Relaxed crystal structures

PbMgV2O8 (C2/m), relaxed in r2SCAN+U:
{"group": "C2/m", "cell": {"a": 8.475, "b": 5.735, "c": 6.514, "beta": 90.99}, "sites": [["Mg", "2a", 0, 0, 0], ["Pb", "2c", 0, 0, 0.5], ["V", "4i", 0.3593, 0, 0.2474], ["O", "8j", 0.4754, 0.2582, 0.2438], ["O", "4i", 0.2398, 0, 0.0495], ["O", "4i", 0.2534, 0, 0.4653]]}

MgFeV2O8 (P-1), relaxed in r2SCAN+U:
{"group": "P-1", "cell": {"a": 4.97, "b": 4.968, "c": 6.196, "alpha": 91.73, "beta": 88.87, "gamma": 68.48}, "sites": [["Mg", "1a", 0, 0, 0], ["Fe", "1b", 0, 0, 0.5], ["V", "2i", 0.3513, 0.3618, 0.2593], ["O", "2i", 0.2046, 0.7532, 0.2676], ["O", "2i", 0.7251, 0.2303, 0.2591], ["O", "2i", 0.249, 0.2502, 0.0377], ["O", "2i", 0.2232, 0.2238, 0.4713]]}

MgFe5V6O24 (P-1), relaxed in r2SCAN+U:
{"group": "P-1", "cell": {"a": 8.238, "b": 9.345, "c": 6.192, "alpha": 90.55, "beta": 90.06, "gamma": 63.94}, "sites": [["Mg", "1a", 0, 0, 0], ["Fe", "1b", 0, 0, 0.5], ["Fe", "2i", 0.3331, 0.333, -0.0012], ["Fe", "2i", 0.3351, 0.3355, 0.5], ["V", "2i", 0.3547, 0.0007, 0.2519], ["V", "2i", 0.6908, 0.3334, 0.2492], ["V", "2i", 0.024, 0.6686, 0.2569], ["O", "2i", 0.0561, 0.8458, 0.2682], ["O", "2i", 0.8959, 0.1636, 0.252], ["O", "2i", 0.2489, -0.0013, 0.0328], ["O", "2i", 0.2219, 0.0016, 0.467], ["O", "2i", 0.3875, 0.1756, 0.2511], ["O", "2i", 0.2309, 0.4918, 0.2506], ["O", "2i", 0.5712, 0.3311, 0.0328], ["O", "2i", 0.5717, 0.3336, 0.4666], ["O", "2i", 0.7223, 0.5113, 0.2483], ["O", "2i", 0.5632, 0.8273, 0.2551], ["O", "2i", 0.9045, 0.6708, 0.0397], ["O", "2i", 0.9048, 0.6654, 0.4697]]}

BiMg2V3O12 (C2/c), relaxed in r2SCAN+U:
{"group": "C2/c", "cell": {"a": 14.047, "b": 8.404, "c": 8.584, "beta": 114.28}, "sites": [["Bi", "4c", 0.25, 0.25, 0], ["Mg", "8f", 0.4201, 0.2523, 0.8295], ["V", "4e", 0, 0.6036, 0.25], ["V", "8f", 0.3365, 0.6118, 0.9208], ["O", "8f", 0.261, 0.4969, 0.9939], ["O", "8f", 0.4028, 0.4952, 0.8512], ["O", "8f", 0.4305, 0.0093, 0.8183], ["O", "8f", 0.4125, 0.2262, 0.0745], ["O", "8f", 0.2512, 0.232, 0.755], ["O", "8f", 0.5804, 0.2771, 0.9127]]}

MgMnV2O8 (C2/m), relaxed in r2SCAN+U:
{"group": "C2/m", "cell": {"a": 8.253, "b": 5.538, "c": 6.1, "beta": 91.35}, "sites": [["Mg", "2a", 0, 0, 0], ["Mn", "2c", 0, 0, 0.5], ["V", "4i", 0.3565, 0, 0.2658], ["O", "8j", 0.4788, 0.266, 0.2718], ["O", "4i", 0.2503, 0, 0.0383], ["O", "4i", 0.2258, 0, 0.4738]]}

MgFe5V6O24 (P1), relaxed in r2SCAN+U:
{"group": "P1", "cell": {"a": 6.715, "b": 8.055, "c": 9.432, "alpha": 96.74, "beta": 107, "gamma": 101.55}, "sites": [["Mg", "1a", 0.7511, 0.689, 0.4061], ["Fe", "1a", 0.2487, 0.3064, 0.5844], ["Fe", "1a", 0.4693, 0.891, 0.2142], ["Fe", "1a", 0.5342, 0.1052, 0.7823], ["Fe", "1a", 0.9668, 0.304, 0.018], ["Fe", "1a", 0.0278, 0.6955, 0.9903], ["V", "1a", 0.006, 0.9986, 0.2585], ["V", "1a", 0.9986, 0.0066, 0.7459], ["V", "1a", 0.2044, 0.602, 0.3432], ["V", "1a", 0.8104, 0.3923, 0.663], ["V", "1a", 0.5066, 0.2918, 0.1164], ["V", "1a", 0.4753, 0.7024, 0.8729], ["O", "1a", 0.6212, 0.478, 0.2319], ["O", "1a", 0.3534, 0.5174, 0.7503], ["O", "1a", 0.2627, 0.438, 0.43], ["O", "1a", 0.7617, 0.5479, 0.574], ["O", "1a", 0.0608, 0.6982, 0.4227], ["O", "1a", 0.9583, 0.2812, 0.5891], ["O", "1a", 0.1651, 0.0937, 0.4314], ["O", "1a", 0.8505, 0.9039, 0.5796], ["O", "1a", 0.449, 0.7438, 0.3602], ["O", "1a", 0.5504, 0.2598, 0.6453], ["O", "1a", 0.765, 0.8732, 0.2633], ["O", "1a", 0.2551, 0.1269, 0.7359], ["O", "1a", 0.5222, 0.1281, 0.2167], ["O", "1a", 0.4652, 0.8748, 0.7767], ["O", "1a", 0.1477, 0.8759, 0.1735], ["O", "1a", 0.831, 0.1215, 0.8221], ["O", "1a", 0.3564, 0.7334, 0.0165], ["O", "1a", 0.6358, 0.2638, 0.9751], ["O", "1a", 0.2435, 0.2765, 0.0196], ["O", "1a", 0.7325, 0.7073, 0.959], ["O", "1a", 0.95, 0.1521, 0.1593], ["O", "1a", 0.0492, 0.8591, 0.8505], ["O", "1a", 0.0561, 0.5288, 0.1456], ["O", "1a", 0.9458, 0.4716, 0.8558]]}
